Relaxed crystal structures

Al2S3 (Cc), relaxed in r2SCAN+rVV10:
{"group": "Cc", "cell": {"a": 11.174, "b": 6.42, "c": 7.012, "beta": 121.57}, "sites": [["Al", "4a", 0.125, 0.0965, 0.375], ["Al", "4a", 0.4676, 0.0683, 0.3887], ["S", "4a", -0.0015, 0.0863, -0.0081], ["S", "4a", 0.3307, 0.0825, 0.004], ["S", "4a", 0.6676, 0.0883, 0.0087]]}
